Relaxed surfaces of Nb3Se8Br4 (C2/m)

Miller indices refer to the conventional cell with roughly a = 13.8 Å, b = 18.2 Å, c = 6.6 Å, beta = 92.9°. A slab's termination, or an adsorbate's site, needn't be the most stable one. Unless it was free, the lattice is the bulk crystal's, which may come from another functional.

A (20-1) slab (24 Br, 18 Nb and 48 Se atoms), relaxed in r2SCAN+rVV10 with the first 38 atoms held:
90
Lattice="13.1631 0 0 0.5441 13.1518 0 0 0 31.9189" pbc="T T F"
Se 9.764 9.369 12.66
Se 2.817 2.702 13.173
Se 13.291 8.196 13.268
Se 8.738 12.941 13.268
Se 0.182 0.175 13.798
Se 11.193 10.74 13.857
Se 10.613 5.768 13.987
Se 6.202 10.365 13.987
Br 6.131 2.502 14.609
Br 2.753 6.022 14.609
Nb 13.133 6.075 14.76
Nb 11.088 8.206 14.76
Nb 8.657 10.739 14.76
Nb 6.612 12.87 14.76
Br 13.07 3.291 14.912
Br 3.828 12.923 14.912
Se 8.588 0.025 15.533
Se 0.38 8.579 15.533
Se 5.856 5.618 15.723
Se 8.551 8.205 15.664
Se 3.221 3.091 16.348
Se 11.007 6.004 16.253
Se 6.454 10.749 16.253
Se 9.981 9.576 16.861
Br 8.439 3.34 17.007
Br 3.686 8.294 17.007
Nb 5.681 3.416 17.165
Nb 3.648 5.535 17.165
Br 5.643 0.656 17.322
Br 0.889 5.611 17.322
Se 13.055 12.526 17.468
Se 6.107 5.86 17.981
Se 11.485 2.947 18.076
Se 3.419 11.353 18.076
Se 3.473 3.332 18.606
Se 0.777 0.746 18.665
Se 8.949 0.371 18.796
Se 0.741 8.926 18.796
Se 6.43 6.17 7.942
Se 9.953 4.845 8.383
Se 5.252 9.744 8.383
Se 7.909 7.588 9
Br 10.119 0.642 9.139
Br 1.06 10.084 9.139
Se 7.338 2.648 9.299
Se 2.949 7.222 9.299
Br 12.627 2.908 9.828
Br 3.427 12.496 9.828
Nb 7.838 5.095 10.016
Nb 5.414 7.621 10.016
Nb 9.843 2.939 10.154
Nb 3.344 9.713 10.154
Se 10.349 5.51 10.583
Se 5.933 10.113 10.583
Se 2.564 2.46 10.916
Se 5.355 5.138 11.029
Se 13.625 13.073 11.525
Se 7.717 2.898 11.568
Se 3.215 7.59 11.568
Se 6.829 6.552 12.119
Br 5.152 0.185 12.216
Br 0.397 5.14 12.216
Nb 2.384 0.261 12.352
Nb 0.36 2.371 12.352
Br 10.762 2.432 12.586
Br 2.875 10.652 12.586
Br 9.446 5.707 19.316
Br 6.093 9.202 19.316
Nb 11.398 0.761 19.571
Nb 9.349 2.88 19.56
Nb 3.264 9.222 19.56
Nb 1.231 11.357 19.571
Br 6.576 2.95 19.721
Br 3.219 6.448 19.721
Se 11.848 3.217 20.345
Se 3.704 11.705 20.345
Se 9.273 8.898 20.416
Se 11.85 11.37 20.432
Se 9.176 0.764 21.065
Se 1.142 9.137 21.065
Se 6.475 6.213 21.343
Nb 9.04 6.647 21.728
Nb 7.015 8.757 21.728
Se 13.264 12.726 21.653
Br 8.918 3.871 22.103
Br 4.236 8.751 22.103
Br 11.353 6.253 22.685
Se 9.424 9.042 22.707
Br 6.717 11.085 22.685
Se 7.096 6.808 23.495

A (201) slab (24 Br, 18 Nb and 48 Se atoms), relaxed in r2SCAN+rVV10 with the first 41 atoms held:
90
Lattice="13.2545 0 0 0.7226 13.2348 0 0 0 30.7328" pbc="T T F"
Se 13.311 8.217 12.135
Se 8.931 12.843 12.135
Br 5.14 1.508 12.229
Br 1.786 5.051 12.229
Se 9.91 9.384 12.4
Se 11.751 6.598 12.671
Se 7.229 11.374 12.671
Se 6.402 6.062 13.415
Br 7.839 2.694 13.752
Br 3.118 7.68 13.752
Se 4.773 4.52 13.852
Se 12.138 11.493 13.962
Nb 6.658 0.238 14.194
Nb 0.601 6.635 14.194
Nb 11.825 8.779 14.194
Nb 9.411 11.329 14.194
Se 9.098 8.615 14.427
Se 2.485 2.353 14.537
Br 12.674 4.179 14.637
Br 4.863 12.428 14.637
Se 0.857 0.811 14.974
Se 8.762 0.275 15.718
Se 0.752 8.734 15.718
Se 11.325 10.724 15.988
Br 5.473 1.823 16.159
Br 2.118 5.365 16.159
Se 12.305 7.264 16.253
Se 7.924 11.89 16.253
Nb 2.959 0.78 16.567
Nb 0.94 2.912 16.567
Se 9.952 5.037 16.881
Se 5.572 9.663 16.881
Br 11.681 1.87 16.975
Br 2.504 11.562 16.975
Se 6.551 6.203 17.146
Se 8.392 3.417 17.416
Se 3.87 8.193 17.416
Se 3.043 2.881 18.16
Br 13.013 4.499 18.497
Br 5.202 12.748 18.497
Se 1.414 1.339 18.597
Se 11.361 2.551 7.346
Se 3.167 11.205 7.346
Se 13.05 12.357 7.787
Se 9.684 1.104 8.014
Se 1.63 9.609 8.014
Br 9.759 5.441 8.219
Br 5.965 9.447 8.219
Se 1.393 1.319 9.037
Nb 9.874 3.236 9.441
Nb 3.77 9.683 9.441
Nb 11.953 1.166 9.465
Nb 1.816 11.872 9.465
Br 7.406 2.39 9.846
Se 5.919 5.604 9.811
Br 2.79 7.265 9.846
Se 12.373 11.716 9.907
Se 4.273 4.046 10.186
Se 12.099 3.519 10.737
Se 4.174 11.889 10.737
Se 0.742 0.703 11.163
Br 8.847 4.944 11.464
Br 5.419 8.564 11.464
Se 10.653 1.907 11.596
Se 2.485 10.533 11.596
Nb 6.324 3.975 11.826
Nb 4.314 6.098 11.826
Se 8.762 8.297 18.748
Nb 10.503 3.449 18.931
Nb 4.017 10.299 18.931
Nb 8.464 5.579 18.951
Nb 6.033 8.148 18.951
Se 5.731 5.427 19.156
Se 12.956 12.268 19.211
Br 9.364 0.971 19.359
Br 1.48 9.298 19.359
Se 11.407 10.801 20.119
Se 10.639 5.528 20.488
Se 6.1 10.322 20.488
Se 7.922 7.501 20.752
Br 12.054 2.243 20.95
Br 2.897 11.914 20.95
Se 8.953 4.023 20.99
Se 4.506 8.72 20.99
Nb 13.731 10.988 21.362
Nb 11.72 13.111 21.362
Br 8.891 0.401 22.673
Br 0.885 8.856 22.673
Se 13.752 13.022 23.003
Se 12.106 11.463 23.361

A (201) slab (40 Br, 30 Nb and 80 Se atoms), relaxed in r2SCAN+rVV10 with the first 41 atoms held:
150
Lattice="13.2545 0 0 0.7226 13.2348 0 0 0 40.2237" pbc="T T F"
Se 9.952 5.037 16.881
Se 5.572 9.663 16.881
Br 11.681 1.87 16.975
Br 2.504 11.562 16.975
Se 6.551 6.203 17.146
Se 8.392 3.417 17.416
Se 3.87 8.193 17.416
Se 3.043 2.881 18.16
Br 13.013 4.499 18.497
Br 5.202 12.748 18.497
Se 1.414 1.339 18.597
Se 8.778 8.312 18.708
Nb 10.496 3.454 18.94
Nb 8.466 5.598 18.94
Nb 6.052 8.148 18.94
Nb 4.021 10.292 18.94
Se 5.739 5.434 19.172
Se 13.103 12.407 19.282
Br 9.315 0.998 19.382
Br 1.504 9.247 19.382
Se 11.474 10.865 19.719
Se 10.647 5.553 20.463
Se 6.126 10.329 20.463
Se 7.966 7.543 20.734
Br 12.013 2.184 20.905
Br 2.836 11.877 20.905
Se 8.946 4.084 20.999
Se 4.565 8.71 20.999
Nb 13.577 10.834 21.312
Nb 11.558 12.966 21.312
Se 6.593 1.856 21.626
Se 2.212 6.482 21.626
Br 12.399 8.381 21.72
Br 9.045 11.924 21.72
Se 3.192 3.022 21.891
Se 5.032 0.237 22.162
Se 0.511 5.012 22.162
Se 13.661 12.935 22.906
Br 9.654 1.319 23.243
Br 1.843 9.568 23.243
Se 12.032 11.393 23.343
Se 11.418 2.634 7.415
Se 3.253 11.258 7.415
Se 13.126 12.429 7.841
Se 9.752 1.182 8.101
Se 1.712 9.673 8.101
Br 9.903 5.552 8.368
Br 6.084 9.585 8.368
Se 1.474 1.395 9.082
Nb 12.035 1.239 9.524
Nb 9.964 3.315 9.532
Nb 3.853 9.768 9.532
Nb 1.894 11.95 9.524
Br 7.489 2.504 9.929
Se 6.071 5.748 9.943
Br 2.909 7.342 9.929
Se 12.454 11.793 9.964
Se 4.418 4.183 10.243
Se 12.193 3.577 10.813
Se 4.236 11.98 10.813
Se 0.828 0.784 11.212
Br 8.962 4.996 11.611
Br 5.478 8.676 11.611
Se 10.749 1.961 11.668
Se 2.544 10.626 11.668
Nb 6.421 4.072 11.931
Nb 4.416 6.189 11.931
Se 13.458 8.286 12.156
Se 9.007 12.986 12.156
Br 5.172 1.627 12.268
Br 1.907 5.076 12.268
Se 10.047 9.514 12.279
Se 11.85 6.672 12.554
Se 7.308 11.468 12.554
Se 6.49 6.146 13.562
Br 7.88 2.716 13.845
Br 3.142 7.72 13.845
Se 4.852 4.594 13.945
Se 12.185 11.538 14.027
Nb 11.865 8.811 14.143
Nb 9.445 11.367 14.143
Nb 6.674 0.265 14.189
Nb 0.629 6.65 14.189
Se 9.134 8.649 14.221
Se 2.503 2.37 14.548
Br 12.693 4.187 14.588
Br 4.872 12.445 14.588
Se 0.869 0.823 14.957
Se 8.744 0.243 15.764
Se 0.719 8.718 15.764
Se 11.285 10.686 15.98
Br 5.479 1.809 16.175
Br 2.105 5.372 16.175
Se 12.245 7.242 16.184
Se 7.898 11.832 16.184
Nb 2.96 0.779 16.564
Nb 0.939 2.914 16.564
Se 5.417 5.129 23.472
Nb 7.139 0.273 23.685
Nb 5.105 2.415 23.687
Nb 2.689 4.966 23.687
Nb 0.662 7.114 23.685
Se 2.377 2.25 23.914
Se 9.754 9.236 24.042
Br 11.399 6.071 24.134
Br 6.683 11.051 24.134
Se 8.123 7.691 24.462
Se 7.289 2.374 25.205
Se 2.768 7.149 25.205
Se 4.593 4.349 25.489
Se 5.592 0.9 25.743
Se 1.204 5.534 25.743
Br 12.733 8.699 25.665
Br 9.38 12.239 25.665
Nb 10.218 7.656 26.068
Nb 8.202 9.786 26.068
Se 12.134 3.329 26.408
Se 3.986 11.935 26.408
Br 9.037 5.211 26.468
Br 5.696 8.739 26.468
Se 13.866 13.129 26.631
Se 10.423 1.851 26.886
Se 2.416 10.306 26.886
Se 10.279 9.733 27.694
Br 11.729 6.388 28.019
Br 7.018 11.363 28.019
Se 8.642 8.183 28.078
Se 2.045 1.937 28.313
Nb 10.543 3.937 28.433
Nb 4.506 10.313 28.433
Nb 12.563 1.788 28.46
Nb 2.47 12.447 28.46
Se 12.986 12.296 28.594
Se 6.226 5.895 28.692
Br 8.007 2.928 28.825
Br 3.36 7.835 28.825
Se 4.668 4.42 29.573
Se 12.605 3.943 30.022
Se 4.625 12.372 30.022
Se 1.166 1.104 30.283
Se 11.003 2.336 30.481
Br 9.402 5.536 30.452
Br 6.04 9.087 30.452
Se 2.933 10.859 30.481
Nb 6.982 4.598 30.837
Nb 4.972 6.721 30.837
Br 7.37 2.449 32.125
Br 2.847 7.225 32.125
Se 6.988 6.617 32.496
Se 5.339 5.055 32.825
